Relaxed structures from a DFT study of Ru on Hf's site in free-standing monolayer 1T-HfS2

They can include metastable forms and reference structures, such as a clean host or a free molecule. Learned potentials proposed many of the starting structures, and made any amorphous part.

A slab (Hf35RuS72, charge +2, net moment 2 μB), relaxed in r2SCAN+rVV10:
108
Lattice="21.7999 0 0 -10.8999 18.8793 0 0 0 19" pbc="T T F"
S -3.639 10.484 8.048
S -0.002 10.48 8.041
S 3.637 10.484 8.047
S -1.824 13.637 8.04
S 1.821 13.637 8.039
S -0.002 16.786 8.045
S 1.72 0.994 8.118
S 5.401 1.034 8.076
S 9.07 1.046 8.056
S 12.727 1.046 8.056
S 16.396 1.034 8.076
S 20.078 0.994 8.117
S -0.001 4.156 8.089
S 3.595 4.162 8.08
S 7.253 4.187 8.061
S 10.899 4.191 8.058
S 14.545 4.187 8.062
S 18.202 4.162 8.081
S -1.816 7.322 8.058
S 1.813 7.322 8.057
S 5.441 7.332 8.058
S 9.079 7.342 8.058
S 12.718 7.342 8.059
S 16.356 7.333 8.059
S 7.27 10.497 8.056
S 10.899 10.501 8.062
S 14.528 10.497 8.058
S -5.466 13.644 8.054
S 5.464 13.644 8.052
S 9.094 13.681 8.076
S 12.705 13.681 8.077
S -7.302 16.799 8.084
S -3.652 16.789 8.053
S 3.649 16.789 8.052
S 7.3 16.799 8.083
S 10.899 16.889 8.112
Ru 10.899 18.865 9.369
Hf 7.265 0.007 9.494
Hf 10.899 0.002 9.491
Hf 14.534 0.007 9.493
Hf 5.44 3.142 9.499
Hf 9.079 3.147 9.494
Hf 12.717 3.147 9.494
Hf 16.357 3.143 9.5
Hf -0.001 6.297 9.493
Hf 3.637 6.286 9.495
Hf 7.266 6.289 9.495
Hf 10.899 6.291 9.492
Hf 14.531 6.289 9.496
Hf 18.16 6.286 9.496
Hf -1.82 9.438 9.481
Hf 1.817 9.438 9.48
Hf 5.45 9.435 9.493
Hf 9.085 9.438 9.495
Hf 12.713 9.438 9.496
Hf 16.348 9.436 9.495
Hf -3.635 12.583 9.479
Hf -0.001 12.584 9.468
Hf 3.632 12.583 9.476
Hf 7.27 12.579 9.492
Hf 10.899 12.592 9.5
Hf 14.527 12.58 9.494
Hf -5.444 15.73 9.486
Hf -1.816 15.733 9.477
Hf 1.814 15.733 9.476
Hf 5.442 15.73 9.484
Hf -1.799 3.148 9.567
Hf 1.796 3.148 9.566
Hf -9.068 15.739 9.561
Hf 9.066 15.738 9.56
Hf -7.272 18.863 9.557
Hf 7.27 18.863 9.558
S -0.001 1.951 10.905
S 7.259 2.093 10.932
S 10.899 2.094 10.927
S 14.538 2.093 10.932
S 5.443 5.239 10.934
S 9.08 5.242 10.93
S 12.717 5.242 10.931
S 16.354 5.239 10.935
S -3.629 8.386 10.926
S -0.001 8.387 10.923
S 3.627 8.387 10.924
S 7.263 8.391 10.928
S 10.898 8.391 10.931
S 14.534 8.391 10.93
S -5.452 11.544 10.925
S -1.816 11.538 10.913
S 1.815 11.538 10.912
S 5.45 11.544 10.922
S 9.082 11.543 10.932
S 12.715 11.543 10.933
S -3.638 14.685 10.919
S -0.001 14.682 10.911
S 3.635 14.685 10.918
S -1.824 17.826 10.922
S 1.822 17.826 10.921
S -9.213 17.901 10.901
S 9.21 17.9 10.901
S 3.624 2.088 10.961
S 18.174 2.088 10.961
S -1.807 5.238 10.957
S 1.804 5.238 10.957
S -7.267 14.697 10.954
S 7.264 14.697 10.952
S 10.898 14.695 10.958
S -5.464 17.822 10.951
S 5.461 17.821 10.951

A slab (Hf35RuS72, charge +2, net moment 2 μB), relaxed in r2SCAN+rVV10:
108
Lattice="21.7999 0 0 -10.8999 18.8793 0 0 0 19" pbc="T T F"
S 12.642 13.591 7.932
S -7.237 16.859 7.898
S 5.533 1.142 8.005
S 16.261 1.101 8.03
S 10.868 10.327 8.014
S -5.44 13.621 7.976
S -1.791 13.629 8.05
S -3.598 16.823 8.034
S 7.23 16.802 8.033
S 10.805 16.94 7.972
S 20.022 1.045 8.052
S 9.077 1.082 8.135
S 12.683 1.074 8.116
S 0.016 4.173 8.122
S 14.489 4.215 8.115
S 18.164 4.193 8.087
S -1.797 7.318 8.116
S 12.686 7.322 8.15
S 16.335 7.32 8.1
S 14.508 10.445 8.059
S -3.619 10.462 8.058
S 0.021 10.469 8.112
S 3.644 10.482 8.149
S 1.84 13.631 8.107
S 5.479 13.645 8.135
S 0.014 16.802 8.088
S 3.634 16.785 8.098
S 1.667 0.903 8.217
S 3.617 4.168 8.174
S 7.256 4.207 8.189
S 10.87 4.21 8.179
S 1.818 7.321 8.157
S 5.446 7.33 8.195
S 9.064 7.329 8.196
S 7.277 10.494 8.178
S 9.15 13.73 8.167
Hf -9.027 15.72 9.102
Hf 3.804 0.119 9.257
Hf 10.898 12.318 9.274
Hf 18.114 0.076 9.368
Hf -7.231 12.567 9.417
Hf -5.413 15.727 9.394
Hf 14.514 0.015 9.538
Hf 19.988 3.11 9.518
Hf 16.336 3.167 9.519
Hf -3.62 6.277 9.528
Hf -5.423 9.425 9.486
Hf -1.806 9.422 9.535
Hf -3.614 12.575 9.45
Hf 0.011 12.573 9.526
Hf -1.802 15.717 9.476
Hf 1.807 15.732 9.531
Hf 9.02 15.88 9.461
Ru 10.702 18.769 9.523
Hf 10.916 0.006 9.555
Hf 1.764 3.06 9.565
Hf 9.082 3.147 9.631
Hf 12.703 3.15 9.588
Hf 5.448 3.204 9.629
Hf -0.007 6.259 9.588
Hf 3.589 6.275 9.601
Hf 7.248 6.285 9.636
Hf 10.895 6.275 9.644
Hf 14.543 6.269 9.567
Hf 1.809 9.429 9.585
Hf 5.422 9.443 9.593
Hf 9.026 9.376 9.643
Hf 12.769 9.365 9.579
Hf 3.637 12.592 9.562
Hf 7.265 12.613 9.574
Hf 5.411 15.767 9.561
Hf -3.567 18.869 9.561
S -7.347 14.754 10.727
S -5.553 17.825 10.834
S -0.052 1.916 10.932
S 3.623 1.958 10.936
S 18.145 2.081 10.92
S -5.48 11.578 10.889
S -1.845 11.553 10.936
S 9.189 11.601 10.935
S 12.673 11.621 10.853
S -3.679 14.693 10.877
S -0.02 14.687 10.949
S 5.461 17.876 10.928
S 8.97 17.981 10.902
S 7.244 2.057 11.017
S 10.901 2.078 11.028
S 14.542 2.099 10.98
S -1.835 5.202 10.982
S 1.789 5.17 11.02
S 12.733 5.243 11.036
S 16.357 5.24 10.982
S -3.647 8.397 10.956
S -0.017 8.383 11.001
S 3.622 8.388 11.032
S 10.919 8.415 11.032
S 14.56 8.413 10.991
S 1.813 11.552 10.991
S 5.478 11.576 11.014
S 3.638 14.704 10.988
S 7.343 14.769 10.965
S -9.706 17.461 10.963
S -1.834 17.796 10.972
S 1.811 17.827 10.978
S 5.421 5.231 11.07
S 9.072 5.239 11.072
S 7.248 8.403 11.073
S 11.14 15.568 11.102

A slab (Hf35RuS72, charge +2, net moment 2 μB), relaxed in r2SCAN+rVV10:
108
Lattice="21.7999 0 0 -10.8999 18.8793 0 0 0 19" pbc="T T F"
S 1.781 0.962 8.009
S 20.017 0.963 8.008
S 5.568 1.11 7.961
S 16.23 1.11 7.961
S -0.001 4.176 7.957
S 3.663 4.182 8.026
S 18.135 4.183 8.026
S -1.82 7.344 8.009
S 1.818 7.344 8.008
S 5.468 7.334 8.049
S 16.33 7.335 8.05
S 10.899 10.413 8.018
S -3.642 10.501 8.045
S -0.001 10.503 8.039
S 3.64 10.501 8.044
S 7.27 10.488 8.049
S 14.529 10.488 8.05
S 9.092 13.59 7.983
S 12.705 13.591 7.984
S 10.899 16.88 7.993
S 9.092 1.052 8.127
S 12.707 1.052 8.127
S 7.286 4.182 8.1
S 10.899 4.174 8.129
S 14.513 4.182 8.1
S 9.087 7.304 8.075
S 12.711 7.305 8.075
S -1.822 13.647 8.065
S 1.82 13.647 8.065
S -5.467 13.653 8.061
S 5.465 13.653 8.06
S -7.339 16.808 8.083
S -3.639 16.801 8.098
S -0.001 16.8 8.109
S 3.637 16.801 8.097
S 7.337 16.809 8.082
Hf 3.837 0.136 9.233
Hf 17.961 0.136 9.233
Ru -0.003 0.1 9.267
Hf -1.789 3.13 9.402
Hf 1.786 3.128 9.402
Hf -3.612 6.294 9.442
Hf -0.001 6.293 9.43
Hf 3.61 6.293 9.441
Hf 10.899 12.5 9.429
Hf 9.145 15.622 9.358
Hf 12.652 15.622 9.359
Hf 5.471 3.227 9.537
Hf 16.327 3.227 9.537
Hf 7.274 6.312 9.516
Hf 10.899 6.283 9.548
Hf 14.524 6.312 9.517
Hf -5.439 9.426 9.477
Hf -1.816 9.443 9.465
Hf 1.814 9.443 9.465
Hf 5.438 9.426 9.475
Hf 9.079 9.415 9.488
Hf 12.719 9.415 9.489
Hf -3.637 12.586 9.49
Hf -0.001 12.578 9.499
Hf 3.635 12.586 9.489
Hf 7.25 12.552 9.496
Hf 14.548 12.553 9.498
Hf -5.47 15.731 9.501
Hf -1.82 15.711 9.51
Hf 1.818 15.711 9.51
Hf 5.468 15.73 9.5
Hf 10.899 0 9.563
Hf 9.089 3.157 9.584
Hf 12.709 3.157 9.585
Hf -3.566 18.866 9.573
Hf 3.564 18.866 9.573
S -0.002 2.021 10.786
S 3.595 2.016 10.835
S 18.203 2.016 10.835
S 10.898 14.572 10.847
S -1.802 5.202 10.859
S 1.8 5.202 10.859
S 5.414 5.258 10.945
S 16.385 5.258 10.945
S -3.624 8.378 10.9
S -0.001 8.364 10.884
S 3.622 8.378 10.899
S 7.254 8.396 10.935
S 10.899 8.4 10.943
S 14.544 8.396 10.936
S -5.46 11.54 10.927
S -1.825 11.529 10.919
S 1.823 11.529 10.919
S 5.459 11.54 10.926
S 9.089 11.524 10.903
S 12.709 11.524 10.904
S -7.351 14.725 10.889
S -3.669 14.69 10.938
S -0.001 14.674 10.946
S 3.667 14.69 10.937
S 7.349 14.725 10.889
S -5.555 17.889 10.878
S 5.553 17.888 10.877
S 7.236 2.098 10.974
S 10.899 2.089 11.012
S 14.563 2.097 10.974
S 9.07 5.259 10.986
S 12.728 5.259 10.987
S -9.871 17.716 11.043
S 9.864 17.716 11.041
S -1.826 17.81 10.996
S 1.825 17.81 10.996

A slab (Hf35RuS72, charge +2), relaxed in r2SCAN+rVV10:
108
Lattice="21.7999 0 0 -10.8999 18.8793 0 0 0 19" pbc="T T F"
S 19.945 1.072 7.976
S 5.396 1.025 8.138
S 9.074 1.045 8.096
S 16.386 1.044 8.092
S 12.726 1.053 8.082
S -0.015 4.159 8.092
S 3.613 4.157 8.094
S 7.252 4.182 8.103
S 10.897 4.193 8.094
S 14.539 4.192 8.094
S 18.188 4.167 8.091
S -1.824 7.323 8.068
S 1.83 7.319 8.06
S 5.446 7.325 8.081
S 9.082 7.343 8.091
S 12.718 7.346 8.094
S 16.35 7.332 8.082
S -3.644 10.489 8.077
S 0.004 10.483 8.05
S 3.647 10.481 8.056
S 7.279 10.5 8.082
S 10.905 10.508 8.104
S 14.531 10.499 8.097
S -5.461 13.648 8.109
S -1.824 13.64 8.072
S 1.824 13.635 8.051
S 5.477 13.635 8.061
S 9.107 13.672 8.096
S 12.71 13.693 8.139
S -3.65 16.784 8.109
S -0.006 16.791 8.077
S 3.647 16.797 8.069
S 7.292 16.812 8.094
S 1.697 0.966 8.219
S -7.268 16.782 8.166
S 10.912 16.927 8.221
Ru 21.512 0.165 9.177
Hf 7.262 0.004 9.536
Hf 10.882 0.001 9.529
Hf 14.491 0.009 9.51
Hf 9.079 3.151 9.535
Hf 12.706 3.158 9.532
Hf 16.334 3.156 9.537
Hf 0.02 6.323 9.476
Hf 3.649 6.293 9.529
Hf 7.27 6.287 9.528
Hf 10.893 6.297 9.525
Hf 14.517 6.297 9.532
Hf 18.137 6.326 9.509
Hf 1.822 9.449 9.485
Hf 5.459 9.434 9.51
Hf 9.09 9.439 9.529
Hf 12.71 9.441 9.536
Hf -5.46 9.455 9.529
Hf -1.815 9.45 9.484
Hf -3.631 12.586 9.52
Hf -0.004 12.589 9.485
Hf 3.628 12.577 9.486
Hf 7.274 12.572 9.53
Hf 14.528 12.588 9.537
Hf -1.815 15.731 9.52
Hf 1.809 15.726 9.485
Hf 5.434 15.7 9.477
Hf 5.45 3.13 9.554
Hf -1.828 3.241 9.588
Hf 1.829 3.165 9.552
Hf 10.914 12.594 9.556
Hf -5.433 15.724 9.561
Hf 9.073 15.711 9.554
Hf 7.18 18.843 9.589
Hf -9.045 15.756 9.656
Hf -7.269 18.835 9.655
S -0.043 1.885 10.821
S 9.248 17.975 10.822
S -3.613 8.381 10.948
S 0.004 8.385 10.924
S 3.625 8.391 10.939
S -1.8 11.527 10.936
S 1.822 11.534 10.924
S 5.445 11.544 10.94
S 0.017 14.675 10.936
S 3.641 14.684 10.925
S 1.836 17.819 10.948
S -9.248 17.925 10.881
S 3.61 2.117 11.002
S 7.266 2.092 10.978
S 10.903 2.092 10.963
S 14.538 2.088 10.961
S 18.183 2.089 10.955
S -1.793 5.246 10.982
S 1.79 5.244 10.963
S 5.44 5.247 10.966
S 9.081 5.245 10.967
S 12.717 5.244 10.967
S 16.361 5.245 10.961
S 7.26 8.394 10.954
S 10.898 8.392 10.967
S 14.54 8.391 10.964
S -5.439 11.532 10.965
S 9.076 11.544 10.968
S 12.721 11.54 10.979
S -7.252 14.676 11.024
S -3.611 14.671 10.975
S 7.253 14.707 10.965
S 10.872 14.694 11.003
S -5.436 17.823 11.024
S -1.807 17.824 10.965
S 5.462 17.809 10.983

A slab (Hf35RuS72, charge +2, net moment 2 μB), relaxed in r2SCAN+rVV10:
108
Lattice="21.7999 0 0 -10.8999 18.8793 0 0 0 19" pbc="T T F"
S 5.439 1.057 8.048
S 16.361 1.056 8.042
S 0.003 4.182 8.032
S 3.636 4.182 8.046
S 18.165 4.184 8.04
S 9.096 13.639 8.048
S 12.705 13.64 8.049
S -7.277 16.789 8.039
S 7.277 16.787 8.033
S 1.691 0.975 8.092
S 20.111 0.977 8.089
S 9.076 1.054 8.08
S 12.72 1.053 8.077
S 7.265 4.195 8.086
S 10.899 4.198 8.094
S 14.534 4.195 8.08
S -1.817 7.337 8.062
S 1.818 7.336 8.063
S 5.452 7.335 8.08
S 9.085 7.341 8.096
S 12.713 7.342 8.094
S 16.348 7.337 8.077
S -3.637 10.488 8.071
S 0 10.488 8.067
S 3.637 10.487 8.071
S 7.273 10.49 8.08
S 10.899 10.491 8.086
S 14.526 10.492 8.081
S -5.457 13.639 8.068
S -1.82 13.637 8.069
S 1.818 13.636 8.067
S 5.456 13.638 8.065
S -3.64 16.786 8.067
S -0.001 16.785 8.071
S 3.639 16.785 8.063
S 10.902 16.926 8.093
Hf 3.633 0.014 9.441
Hf 18.174 0.016 9.434
Hf 1.827 3.138 9.435
Hf 19.969 3.136 9.43
Hf 9.099 15.734 9.437
Hf 12.7 15.728 9.437
Hf 5.454 3.149 9.516
Hf 9.083 3.146 9.529
Hf 12.714 3.145 9.525
Hf 16.343 3.149 9.506
Hf -3.628 6.297 9.502
Hf -0.001 6.287 9.493
Hf 3.628 6.297 9.505
Hf 7.266 6.295 9.529
Hf 10.9 6.294 9.54
Hf 14.534 6.296 9.525
Hf -5.449 9.441 9.509
Hf -1.815 9.44 9.502
Hf 1.814 9.44 9.502
Hf 5.449 9.442 9.51
Hf 9.081 9.44 9.529
Hf 12.717 9.441 9.529
Hf -7.262 12.591 9.51
Hf -3.633 12.588 9.505
Hf 0 12.587 9.506
Hf 3.633 12.589 9.503
Hf 7.262 12.593 9.506
Hf 10.898 12.583 9.515
Hf -5.456 15.735 9.5
Hf -1.818 15.731 9.505
Hf 1.818 15.731 9.503
Hf 5.456 15.737 9.495
Hf -3.632 18.872 9.508
Hf 0.001 18.877 9.509
Hf 3.636 18.873 9.501
Ru 0.008 0.007 9.618
S -0.002 1.991 10.88
S 3.596 2.078 10.913
S 7.248 2.089 10.95
S 14.553 2.089 10.944
S 18.202 2.079 10.907
S -1.805 5.196 10.915
S 1.802 5.197 10.918
S 5.431 5.234 10.949
S 16.367 5.232 10.943
S -3.628 8.379 10.941
S 0 8.374 10.935
S 3.627 8.38 10.943
S -5.456 11.546 10.945
S -1.819 11.536 10.941
S 1.819 11.536 10.94
S 5.456 11.547 10.943
S 9.084 11.559 10.95
S -7.303 14.719 10.922
S -3.647 14.692 10.939
S 0 14.687 10.941
S 3.647 14.693 10.935
S 7.301 14.719 10.919
S 10.9 14.726 10.914
S -5.498 17.845 10.923
S -1.828 17.832 10.944
S 1.829 17.832 10.941
S 5.497 17.845 10.916
S -9.18 17.887 10.882
S 9.178 17.887 10.877
S 10.902 2.091 10.957
S 9.077 5.241 10.968
S 12.725 5.239 10.965
S 7.26 8.395 10.959
S 10.9 8.398 10.968
S 14.54 8.393 10.957
S 12.715 11.557 10.95

A slab (Hf35RuS72, net moment 2 μB), relaxed in r2SCAN+rVV10:
108
Lattice="21.7999 0 0 -10.8999 18.8793 0 0 0 19" pbc="T T F"
S 5.427 1.048 8.044
S 12.707 13.656 8.046
S -7.277 16.787 8.035
S 1.72 0.994 8.062
S 9.077 1.048 8.06
S 12.729 1.048 8.068
S 16.389 1.041 8.083
S 20.089 0.991 8.124
S -0.012 4.168 8.074
S 3.608 4.175 8.064
S 7.26 4.192 8.061
S 10.902 4.194 8.069
S 14.544 4.19 8.075
S 18.193 4.167 8.085
S -1.813 7.326 8.072
S 1.809 7.328 8.065
S 5.442 7.336 8.065
S 9.083 7.342 8.065
S 12.72 7.342 8.071
S 16.357 7.333 8.072
S -3.634 10.484 8.061
S 0.001 10.482 8.059
S 3.633 10.488 8.06
S 7.268 10.497 8.063
S 10.901 10.497 8.062
S 14.532 10.494 8.064
S -5.457 13.638 8.053
S -1.818 13.635 8.053
S 1.822 13.637 8.057
S 5.458 13.648 8.061
S 9.09 13.668 8.063
S -3.64 16.786 8.052
S 0.003 16.785 8.057
S 3.649 16.787 8.067
S 7.286 16.807 8.07
S 10.902 16.893 8.068
Hf 3.592 0.008 9.456
Hf 7.252 0.001 9.491
Hf 10.901 0 9.495
Hf 14.549 0.001 9.504
Hf -1.791 3.114 9.544
Hf 1.778 3.079 9.501
Hf 5.43 3.144 9.486
Hf 9.076 3.145 9.498
Hf 12.72 3.145 9.506
Hf 16.363 3.14 9.511
Hf -3.625 6.279 9.508
Hf 0.007 6.275 9.512
Hf 3.621 6.271 9.498
Hf 7.26 6.292 9.495
Hf 10.899 6.294 9.504
Hf 14.536 6.291 9.509
Hf -5.449 9.439 9.5
Hf -1.815 9.433 9.497
Hf 1.819 9.433 9.498
Hf 5.45 9.44 9.496
Hf 9.08 9.446 9.495
Hf 12.715 9.447 9.501
Hf -7.273 12.598 9.493
Hf -3.636 12.589 9.489
Hf 0.002 12.585 9.489
Hf 3.641 12.587 9.496
Hf 7.281 12.61 9.494
Hf 10.892 12.605 9.488
Hf -5.463 15.742 9.485
Hf -1.82 15.734 9.487
Hf 1.823 15.735 9.492
Hf 5.467 15.736 9.507
Hf 9.119 15.802 9.502
Hf 12.692 15.762 9.462
Ru -10.898 18.876 9.498
Hf 7.309 18.873 9.54
S 0 1.986 10.933
S 3.618 2.072 10.927
S 7.252 2.093 10.926
S 10.896 2.095 10.935
S 14.539 2.094 10.943
S 1.813 5.213 10.935
S 5.443 5.232 10.931
S 9.077 5.242 10.935
S 12.717 5.243 10.942
S 16.355 5.241 10.946
S -3.631 8.387 10.936
S 0.001 8.384 10.936
S 3.633 8.383 10.93
S 7.266 8.391 10.932
S 10.898 8.396 10.936
S 14.534 8.395 10.938
S -5.457 11.548 10.928
S -1.818 11.539 10.925
S 1.818 11.538 10.928
S 5.457 11.543 10.927
S 9.089 11.55 10.931
S 12.713 11.553 10.928
S -7.292 14.713 10.916
S -3.643 14.69 10.921
S -0.001 14.686 10.923
S 3.64 14.687 10.931
S 7.291 14.703 10.932
S 10.913 14.71 10.928
S -5.489 17.839 10.913
S -1.828 17.832 10.925
S 1.821 17.831 10.931
S -9.191 17.892 10.877
S 9.179 17.885 10.937
S 18.175 2.091 10.965
S -1.807 5.226 10.955
S 5.471 17.831 10.951

A slab (Hf35RuS72), relaxed in r2SCAN+rVV10:
108
Lattice="21.7999 0 0 -10.8999 18.8793 0 0 0 19" pbc="T T F"
S 1.71 0.987 8.077
S 5.416 1.041 8.062
S 9.074 1.049 8.069
S 12.728 1.049 8.071
S 16.386 1.041 8.068
S 20.093 0.988 8.083
S -0.001 4.166 8.06
S 3.606 4.169 8.068
S 7.257 4.191 8.07
S 10.9 4.196 8.077
S 14.543 4.192 8.073
S 18.192 4.17 8.071
S -1.812 7.327 8.068
S 1.81 7.327 8.066
S 5.444 7.335 8.072
S 9.082 7.344 8.078
S 12.718 7.344 8.079
S 16.355 7.336 8.074
S -3.636 10.487 8.064
S 0 10.483 8.061
S 3.635 10.487 8.063
S 7.271 10.498 8.073
S 10.9 10.501 8.074
S 14.528 10.499 8.073
S -5.461 13.647 8.064
S -1.821 13.638 8.058
S 1.822 13.639 8.06
S 5.461 13.648 8.065
S 9.094 13.672 8.071
S 12.705 13.672 8.068
S -7.294 16.794 8.053
S -3.649 16.785 8.062
S 0.001 16.786 8.06
S 3.651 16.786 8.065
S 7.296 16.796 8.057
S 10.899 16.902 8.077
Hf 3.56 0.002 9.488
Hf 7.242 0.001 9.5
Hf 10.9 0.001 9.5
Hf 14.559 0.001 9.503
Hf 18.242 0.003 9.497
Hf -1.779 3.081 9.506
Hf 1.776 3.079 9.504
Hf 5.428 3.136 9.492
Hf 9.077 3.142 9.507
Hf 12.723 3.142 9.508
Hf 16.37 3.137 9.497
Hf -3.62 6.27 9.504
Hf 0 6.269 9.51
Hf 3.619 6.269 9.501
Hf 7.258 6.29 9.507
Hf 10.9 6.293 9.515
Hf 14.54 6.291 9.51
Hf -5.449 9.438 9.504
Hf -1.818 9.431 9.498
Hf 1.818 9.431 9.498
Hf 5.449 9.439 9.503
Hf 9.081 9.447 9.509
Hf 12.717 9.447 9.511
Hf -7.278 12.606 9.501
Hf -3.64 12.589 9.495
Hf 0 12.585 9.489
Hf 3.641 12.588 9.496
Hf 7.279 12.608 9.501
Hf 10.898 12.609 9.497
Hf -5.467 15.745 9.505
Hf -1.821 15.738 9.493
Hf 1.823 15.738 9.495
Hf 5.469 15.746 9.508
Hf -9.117 15.794 9.502
Hf 9.118 15.798 9.508
Ru 10.906 18.856 9.502
S 0 1.971 10.921
S 3.608 2.078 10.942
S 7.249 2.094 10.936
S 10.899 2.095 10.94
S 14.549 2.095 10.939
S 18.19 2.082 10.946
S -1.807 5.21 10.938
S 1.807 5.208 10.935
S 5.438 5.23 10.938
S 9.077 5.241 10.944
S 12.721 5.242 10.946
S 16.361 5.232 10.94
S -3.63 8.383 10.934
S 0 8.38 10.934
S 3.629 8.382 10.933
S 7.263 8.392 10.942
S 10.899 8.397 10.946
S 14.536 8.394 10.944
S -5.457 11.549 10.933
S -1.818 11.539 10.928
S 1.818 11.538 10.928
S 5.456 11.547 10.932
S 9.088 11.555 10.94
S 12.712 11.556 10.94
S -7.293 14.714 10.934
S -3.643 14.691 10.93
S 0 14.687 10.926
S 3.644 14.691 10.932
S 7.292 14.711 10.936
S 10.902 14.716 10.947
S -5.488 17.84 10.929
S -1.827 17.832 10.929
S 1.826 17.832 10.931
S 5.487 17.84 10.934
S -9.187 17.893 10.922
S 9.189 17.891 10.925

A slab (Hf35RuS72, charge +1, net moment 3 μB), relaxed in r2SCAN+rVV10:
108
Lattice="21.7999 0 0 -10.8999 18.8793 0 0 0 19" pbc="T T F"
S -1.815 7.323 8.049
S -3.64 10.485 8.041
S 0.001 10.482 8.033
S 3.641 10.486 8.045
S -1.823 13.64 8.033
S 1.824 13.639 8.036
S 0.001 16.79 8.044
S 1.719 0.994 8.123
S 5.4 1.036 8.078
S 9.072 1.049 8.057
S 12.727 1.049 8.058
S 16.399 1.034 8.08
S 20.08 0.993 8.126
S 0.002 4.155 8.088
S 3.598 4.162 8.081
S 7.254 4.189 8.065
S 10.899 4.194 8.062
S 14.546 4.188 8.063
S 18.203 4.16 8.079
S 1.817 7.324 8.051
S 5.445 7.335 8.059
S 9.081 7.345 8.064
S 12.718 7.345 8.062
S 16.354 7.334 8.055
S 7.273 10.499 8.062
S 10.899 10.505 8.069
S 14.526 10.499 8.058
S -5.468 13.646 8.051
S 5.467 13.645 8.057
S 9.096 13.683 8.087
S 12.701 13.684 8.082
S -7.303 16.801 8.087
S -3.651 16.792 8.051
S 3.652 16.79 8.054
S 7.303 16.798 8.092
S 10.898 16.891 8.122
Ru -10.893 18.866 9.385
Hf 7.269 0.009 9.492
Hf 10.902 0.003 9.492
Hf 14.536 0.009 9.494
Hf 5.442 3.145 9.502
Hf 9.082 3.15 9.498
Hf 12.719 3.149 9.497
Hf 16.358 3.144 9.501
Hf -0.001 6.299 9.483
Hf 3.638 6.289 9.491
Hf 7.267 6.291 9.499
Hf 10.9 6.293 9.496
Hf 14.532 6.291 9.495
Hf 18.162 6.286 9.488
Hf -5.45 9.436 9.49
Hf -1.818 9.44 9.471
Hf 1.818 9.44 9.473
Hf 5.45 9.438 9.495
Hf 9.085 9.439 9.503
Hf 12.714 9.439 9.5
Hf -3.632 12.584 9.471
Hf 0.001 12.586 9.461
Hf 3.633 12.584 9.476
Hf 7.271 12.58 9.497
Hf 10.898 12.592 9.509
Hf 14.529 12.579 9.493
Hf -5.442 15.73 9.483
Hf -1.814 15.734 9.472
Hf 1.815 15.734 9.475
Hf 5.443 15.731 9.489
Hf -1.798 3.148 9.565
Hf 1.798 3.152 9.568
Hf -9.067 15.74 9.564
Hf 9.066 15.741 9.572
Hf -7.268 18.864 9.56
Hf 7.273 18.864 9.564
S 0.001 1.958 10.91
S 7.26 2.093 10.933
S 10.9 2.095 10.928
S 14.54 2.095 10.932
S -1.805 5.243 10.95
S 5.442 5.241 10.934
S 9.081 5.243 10.933
S 12.719 5.244 10.931
S 16.358 5.242 10.931
S -3.627 8.389 10.916
S -0.001 8.389 10.913
S 3.625 8.388 10.921
S 7.262 8.392 10.932
S 10.901 8.392 10.935
S 14.538 8.392 10.928
S -5.449 11.546 10.919
S -1.815 11.538 10.903
S 1.813 11.539 10.906
S 5.448 11.545 10.924
S 9.082 11.545 10.939
S 12.719 11.545 10.936
S -3.635 14.685 10.913
S -0.001 14.682 10.906
S 3.633 14.685 10.918
S -1.824 17.826 10.919
S 1.822 17.827 10.92
S -9.209 17.903 10.908
S 9.209 17.902 10.91
S 3.624 2.09 10.963
S 18.176 2.093 10.964
S 1.805 5.243 10.952
S -7.264 14.699 10.953
S 7.263 14.697 10.959
S 10.903 14.698 10.967
S -5.462 17.822 10.951
S 5.46 17.823 10.954
